Monoclinic Li2TeI3Br3 from first principles

This crystal was modelled from Ag2TeI6 (P-31m; itself a constructed crystal) by replacing Ag by Li, then replacing 50% of the I by Br in an ordered pattern.

VASP relaxed the cell in HSE06+D3, with PBE PAW potentials (Li_sv, Br, Te_GW, I_GW), a 520 eV cutoff, Gaussian smearing of 0.02 eV, 25% exact exchange screened at 0.2 1/Å, and energies, forces and stresses corrected to twice the k-points along each axis by r2SCAN's change. A copy was also relaxed with r2SCAN+D3(BJ) (our DFT code) and the machine-learned potential MACE-MPA-0+D3(BJ).

Computing times, on virtual CPUs of a shared AMD EPYC server
Method | k-points | One run
HSE06+D3 (VASP) | 2×2×2 | not given
r2SCAN+D3(BJ) (our DFT code) | 4×4×4 | 77 s on 1 CPU
SCAN (GPAW) | 4×4×4 | not given
MVS (VASP) | 4×4×4 | not given
MACE-MPA-0+D3(BJ) | n/a | under 1 s on 1 CPU
One run is the wall time to compute the 9-atom cell from scratch, at fixed geometry with those k-points, plus any analysis of its bands, orbitals and charges, which differs between methods. Semilocal runs correct the energies, forces and stresses of HSE06+D3 (VASP) for a coarse k-mesh, and a single run's time leaves them out.

Spin-orbit coupling is left out of the properties listed below, though the crystal holds I and Te. The formation energy's elemental references include the Br2 molecule and the I2 molecule. HSE06+D3 (VASP): In tests on layered crystals, this functional mostly had a layer's own lattice within 1%, but put the layers 2 to 3% too far apart. The HSE06+D3 k-mesh is coarse, which can put its gap about 0.1 eV off.

The crystal is monoclinic, Cm (No. 8), with a = 7.050 Å, b = 12.168 Å, c = 6.917 Å, β = 92.1°. Its sites are Li 4b (0.482, 0.1685, 0.976); Te 2a (0.006, 0, 0.009); Br 4b (0.157, 0.1674, 0.784), 2a (0.344, 0, 0.215); I 4b (0.352, 0.3354, 0.251), 2a (0.668, 0, 0.753).

Method | Band gap (eV) | Formation energy (eV/atom) | Volume per atom (Å³) | Bulk modulus (GPa)
HSE06+D3 | 2.79 | n/a | 32.94 | n/a
r2SCAN+D3(BJ) | 2.18 | −1.070 | 31.83 | n/a
MACE-MPA-0+D3(BJ) | n/a | −1.077 | 31.19 | 13

In HSE06+D3 the gap is nearly direct; the conduction edge is mainly Te p and I p. The hybrid MN15 in the program VASP has no result, as it failed a test of convergence.

At 0 K, HSE06+D3 finds no imaginary vibration at the zone centre. Its HSE06+D3 energy of mixing from Li2TeI6 and Li2TeBr6 in the P-31m structure is +6 meV/atom.